Relaxed structures from a DFT study of a free-standing (100) film of 6 cation layers cut from θ (C2/m) Al2O3; indexed on a 11.8 × 2.9 × 5.6 Å cell, 2×1 cell, with 3 H2O taken up on each face per 33 Å² cell

They can include metastable forms, forms that only their symmetry keeps from distorting, and reference structures, such as a clean host or a free molecule. Many lattices were held, and may come from another functional. Learned potentials proposed many of the starting structures, and made any amorphous part.

A film (24 Al, 12 H and 42 O atoms), relaxed in r2SCAN+rVV10:
78
Lattice="5.8074 0 0 0 5.6099 0 0 0 34.3" pbc="T T F"
H 0.676 5.26 7.019
O 1.116 0.508 7.051
H 2.531 1.948 7.139
H 0.115 1.941 7.164
H 4.766 2.981 7.406
H 2.171 3.426 7.448
O 2.882 2.768 7.525
O 5.719 2.829 7.544
H 1.255 0.699 8.033
O 1.443 1.389 9.472
O 4.349 1.435 9.496
O 1.465 3.928 9.529
O 4.347 3.947 9.541
Al 5.792 2.705 9.63
Al 2.925 2.681 9.663
Al 1.453 5.468 10.419
Al 4.353 5.506 10.379
O 2.908 5.517 11.386
O 5.801 5.512 11.382
O 0.004 2.647 11.497
O 2.897 2.641 11.51
Al 1.447 2.678 12.49
Al 4.358 2.679 12.479
Al 2.906 5.405 13.248
Al 5.804 5.406 13.247
O 1.45 4.232 13.296
O 4.355 4.227 13.3
O 1.45 1.149 13.418
O 4.357 1.151 13.416
O 2.904 5.582 15.173
O 5.807 5.582 15.174
Al 1.452 1.321 15.347
Al 4.356 1.323 15.346
O 0.001 2.5 15.305
O 2.903 2.5 15.305
Al 0 4.055 16.113
Al 2.904 4.055 16.112
O 1.452 4.105 17.094
O 4.356 4.105 17.094
O 1.453 1.197 17.207
O 4.356 1.197 17.207
Al 0.001 1.246 18.188
Al 2.904 1.247 18.189
O 0 2.801 18.996
O 2.905 2.802 18.997
Al 1.452 3.978 18.955
Al 4.357 3.98 18.954
O 0.002 5.329 19.127
O 2.904 5.33 19.128
O 1.451 4.151 20.885
O 4.359 4.153 20.883
O 1.453 1.075 21.001
O 4.358 1.07 21.005
Al 0.005 5.506 21.054
Al 2.903 5.506 21.053
Al 1.45 2.623 21.822
Al 4.361 2.624 21.812
O 2.911 2.661 22.791
O 5.804 2.655 22.804
O 0.008 5.4 22.919
O 2.9 5.395 22.915
Al 1.456 5.406 23.923
Al 4.355 5.444 23.882
Al 2.883 2.621 24.638
Al 0.017 2.597 24.671
O 1.462 1.355 24.761
O 4.344 1.374 24.772
O 1.46 3.867 24.805
O 4.366 3.913 24.829
H 4.556 4.604 26.268
O 0.09 2.473 26.757
O 2.927 2.535 26.776
H 3.64 1.88 26.854
H 1.043 2.32 26.895
H 5.695 3.361 27.137
H 3.277 3.356 27.161
O 4.696 4.794 27.25
H 5.134 0.043 27.281

A film (24 Al, 12 H and 42 O atoms), relaxed in r2SCAN+rVV10:
78
Lattice="5.8074 0 0 0 5.6099 0 0 0 35" pbc="T T F"
H 0.329 0.502 6.992
O 0.96 5.567 7.473
H 2.238 2.183 7.587
H 4.791 2.87 7.737
H 2.423 3.7 7.795
H 0.187 3.857 7.795
O 2.885 2.847 7.872
O 5.751 2.909 7.903
H 1.097 0.46 8.321
O 1.442 1.38 9.791
O 4.349 1.438 9.83
O 1.456 3.919 9.907
O 4.336 3.947 9.908
Al 2.916 2.682 10.02
Al 5.792 2.689 9.989
Al 4.348 5.512 10.73
Al 1.449 5.476 10.766
O 2.903 5.527 11.737
O 5.797 5.522 11.732
O 2.893 2.635 11.865
O 5.806 2.639 11.852
Al 1.442 2.679 12.843
Al 4.353 2.68 12.833
O 1.445 4.235 13.645
O 4.35 4.23 13.648
Al 2.9 5.408 13.598
Al 5.798 5.409 13.597
O 1.443 1.15 13.771
O 4.351 1.152 13.769
O 2.897 5.583 15.524
O 5.799 5.583 15.525
Al 1.444 1.323 15.697
Al 4.348 1.324 15.697
O 2.895 2.502 15.654
O 5.8 2.502 15.655
Al 2.895 4.056 16.463
Al 5.799 4.057 16.464
O 1.444 4.106 17.445
O 4.347 4.107 17.445
O 1.443 1.199 17.557
O 4.346 1.2 17.557
Al 2.894 1.249 18.538
Al 5.798 1.249 18.538
O 2.895 2.804 19.347
O 5.798 2.803 19.347
Al 1.443 3.982 19.305
Al 4.347 3.983 19.305
O 2.894 5.333 19.478
O 5.799 5.333 19.477
O 1.44 4.155 21.233
O 4.348 4.156 21.23
O 1.441 1.077 21.354
O 4.346 1.071 21.357
Al 2.891 5.508 21.404
Al 5.8 5.508 21.405
Al 1.438 2.627 22.169
Al 4.349 2.627 22.159
O 2.899 2.671 23.137
O 5.792 2.666 23.15
O 2.888 5.389 23.265
O 5.802 5.394 23.269
Al 4.342 5.44 24.235
Al 1.443 5.404 24.272
Al 2.875 2.624 24.982
Al 5.806 2.617 25.013
O 1.456 1.359 25.094
O 4.335 1.387 25.095
O 1.442 3.868 25.172
O 4.35 3.926 25.211
H 4.691 4.842 26.68
O 0.04 2.395 27.099
O 2.905 2.46 27.129
H 5.604 1.447 27.206
H 3.37 1.61 27.209
H 1.001 2.433 27.265
H 3.546 3.128 27.417
O 4.827 5.344 27.529
H 5.461 4.8 28.008

A film (24 Al, 12 H and 42 O atoms), relaxed in r2SCAN+rVV10:
78
Lattice="5.8074 0 0 0 5.6099 0 0 0 35.1" pbc="T T F"
H 3.117 2.282 7.005
H 5.516 3.494 7.155
O 2.775 0.05 7.284
H 2.782 4.674 7.314
H 1.194 2.865 7.4
O 0.168 2.742 7.545
O 2.684 2.912 7.587
H 3.587 0.319 7.741
H 1.639 0.925 8.422
O 1.407 1.246 9.33
O 4.339 1.47 9.376
Al 2.976 2.805 9.443
O 4.391 4.029 9.449
Al 5.755 2.738 9.49
O 1.443 3.87 9.564
Al 4.36 5.571 10.307
Al 1.445 5.381 10.409
O 2.919 5.537 11.312
O 5.789 5.544 11.325
O 0.003 2.609 11.372
O 2.912 2.629 11.359
Al 1.462 2.667 12.349
Al 4.357 2.671 12.358
O 1.454 4.225 13.166
O 4.358 4.214 13.2
Al 2.913 5.401 13.168
Al 5.802 5.401 13.173
O 1.458 1.157 13.326
O 4.355 1.155 13.332
O 0.005 5.578 15.083
O 2.904 5.578 15.083
O 0.003 2.504 15.226
O 2.905 2.505 15.227
Al 1.455 1.331 15.252
Al 4.357 1.333 15.255
Al 0.003 4.058 16.036
Al 2.906 4.058 16.036
O 1.454 4.111 17.017
O 4.358 4.113 17.015
O 1.454 1.197 17.115
O 4.358 1.197 17.117
Al 2.905 1.25 18.097
Al 0.003 1.251 18.097
O 0.002 2.804 18.907
O 2.907 2.803 18.906
Al 1.454 3.976 18.88
Al 4.357 3.979 18.876
O 0.005 5.34 19.049
O 2.904 5.339 19.047
O 1.457 4.151 20.808
O 4.355 4.156 20.794
O 1.457 1.09 20.943
O 4.356 1.084 20.944
Al 0.006 5.518 20.961
Al 2.903 5.515 20.963
Al 1.461 2.634 21.784
Al 4.349 2.643 21.756
O 5.795 2.686 22.743
O 2.92 2.682 22.769
O 0.001 5.38 22.813
O 2.911 5.378 22.82
Al 1.454 5.344 23.807
Al 4.361 5.556 23.752
O 1.443 1.281 24.618
O 4.368 1.458 24.626
Al 0.071 2.554 24.609
Al 2.821 2.531 24.691
O 1.444 3.83 24.69
O 4.382 4.071 24.852
H 4.423 4.398 25.773
O 2.764 2.415 26.58
O 0.121 2.508 26.582
H 1.119 2.46 26.748
H 3.599 1.002 26.941
H 5.535 1.66 26.867
H 3.134 3.161 27.06
O 4.214 0.239 27.17
H 4.041 0.044 28.095

A film (24 Al, 12 H and 42 O atoms), relaxed in r2SCAN+rVV10:
78
Lattice="5.8074 0 0 0 5.6099 0 0 0 34.2" pbc="T T F"
H 0.685 0.113 7.007
O 1.113 4.858 7.024
H 0.111 3.43 7.124
H 2.529 3.423 7.094
H 2.174 1.943 7.395
H 4.764 2.385 7.357
O 5.716 2.54 7.498
O 2.884 2.602 7.475
H 1.257 4.658 8.001
O 1.443 3.951 9.447
O 1.465 1.411 9.454
O 4.346 1.391 9.466
O 4.348 3.904 9.478
Al 5.791 2.63 9.581
Al 2.925 2.654 9.617
Al 4.353 5.457 10.333
Al 1.453 5.494 10.371
O 2.908 5.488 11.34
O 5.801 5.493 11.335
O 0.006 2.64 11.45
O 2.897 2.644 11.464
Al 1.447 2.67 12.444
Al 4.359 2.668 12.431
Al 2.905 5.391 13.202
Al 5.804 5.393 13.2
O 1.449 4.22 13.258
O 4.357 4.214 13.256
O 1.45 1.137 13.366
O 4.356 1.139 13.365
O 2.904 5.574 15.125
O 5.806 5.575 15.126
Al 1.451 1.313 15.297
Al 4.355 1.315 15.296
O 0 2.492 15.254
O 2.902 2.491 15.254
Al -0.001 4.047 16.062
Al 2.903 4.046 16.062
O 1.451 4.097 17.043
O 4.355 4.097 17.043
O 1.451 1.191 17.157
O 4.354 1.191 17.157
Al 2.903 1.242 18.138
Al 5.806 1.241 18.138
O 2.903 2.797 18.946
O 5.806 2.796 18.946
Al 1.451 3.974 18.904
Al 4.355 3.975 18.903
O 0 5.323 19.075
O 2.902 5.324 19.075
O 1.45 4.148 20.835
O 4.356 4.15 20.834
O 1.449 1.072 20.945
O 4.357 1.067 20.943
Al 0.002 5.503 21
Al 2.9 5.506 20.999
Al 1.447 2.619 21.769
Al 4.359 2.616 21.757
O 2.909 2.642 22.737
O 5.8 2.647 22.752
O 0.005 5.403 22.865
O 2.897 5.408 22.86
Al 4.352 5.401 23.829
Al 1.453 5.439 23.868
Al 2.88 2.631 24.584
Al 0.014 2.656 24.62
O 1.457 1.382 24.723
O 1.46 3.894 24.735
O 4.341 3.875 24.746
O 4.362 1.334 24.753
H 4.549 0.628 26.198
O 0.09 2.745 26.703
O 2.923 2.684 26.726
H 1.042 2.9 26.844
H 3.632 3.343 26.803
H 3.279 1.863 27.106
H 5.695 1.854 27.077
O 4.692 0.428 27.176
H 5.119 5.172 27.193

A film (24 Al, 12 H and 42 O atoms), relaxed in r2SCAN+rVV10:
78
Lattice="5.8074 0 0 0 5.6099 0 0 0 34.6" pbc="T T F"
H 2.693 2.273 6.991
H 0.295 3.488 7.139
O 3.031 0.043 7.264
H 3.026 4.667 7.294
H 4.615 2.861 7.384
O 5.641 2.739 7.531
O 3.125 2.905 7.571
H 2.219 0.309 7.723
H 4.171 0.924 8.405
O 4.4 1.245 9.314
O 1.469 1.468 9.36
Al 2.833 2.802 9.426
O 1.418 4.027 9.432
Al 0.054 2.737 9.474
O 4.366 3.868 9.547
Al 1.449 5.569 10.288
Al 4.364 5.38 10.391
O 2.897 2.628 11.341
O 0.019 5.542 11.306
O 2.889 5.535 11.293
O 5.806 2.609 11.355
Al 1.453 2.67 12.339
Al 4.347 2.667 12.33
O 4.355 4.224 13.148
Al 2.897 5.4 13.148
O 1.451 4.213 13.182
Al 0.007 5.4 13.152
O 1.454 1.154 13.311
O 4.352 1.155 13.305
O 2.905 5.578 15.061
O 5.804 5.578 15.061
Al 1.452 1.333 15.23
Al 4.354 1.33 15.229
O 2.905 2.504 15.202
O 5.806 2.503 15.201
Al 0 4.056 16.01
Al 2.903 4.057 16.01
O 1.451 4.109 16.989
O 4.355 4.11 16.988
O 1.452 1.197 17.09
O 4.355 1.196 17.092
Al 0 1.248 18.071
Al 2.903 1.249 18.071
Al 4.356 3.978 18.846
O 2.904 2.803 18.88
O 5.807 2.802 18.879
Al 1.451 3.975 18.852
O 0.004 5.336 19.018
O 2.9 5.337 19.019
O 1.449 4.15 20.783
O 4.359 4.157 20.764
O 1.45 1.088 20.91
O 4.358 1.084 20.9
Al 0.002 5.515 20.933
Al 2.902 5.518 20.93
Al 4.365 2.64 21.716
Al 1.446 2.63 21.755
O 2.924 2.675 22.709
O 5.79 2.669 22.734
O 2.911 5.388 22.781
O 5.798 5.388 22.79
Al 4.351 5.543 23.737
Al 1.453 5.359 23.767
O 1.469 1.293 24.585
Al 0.077 2.547 24.646
Al 2.845 2.569 24.572
O 1.46 3.842 24.644
O 4.346 1.431 24.655
O 4.326 4.026 24.774
H 4.348 4.313 25.738
O 0.171 2.587 26.547
O 2.714 2.566 26.568
H 1.674 2.557 26.687
H 3.042 1.71 26.868
H 5.622 1.764 26.899
H 5.215 3.933 27.247
O 4.575 4.696 27.319
H 3.765 4.258 27.609
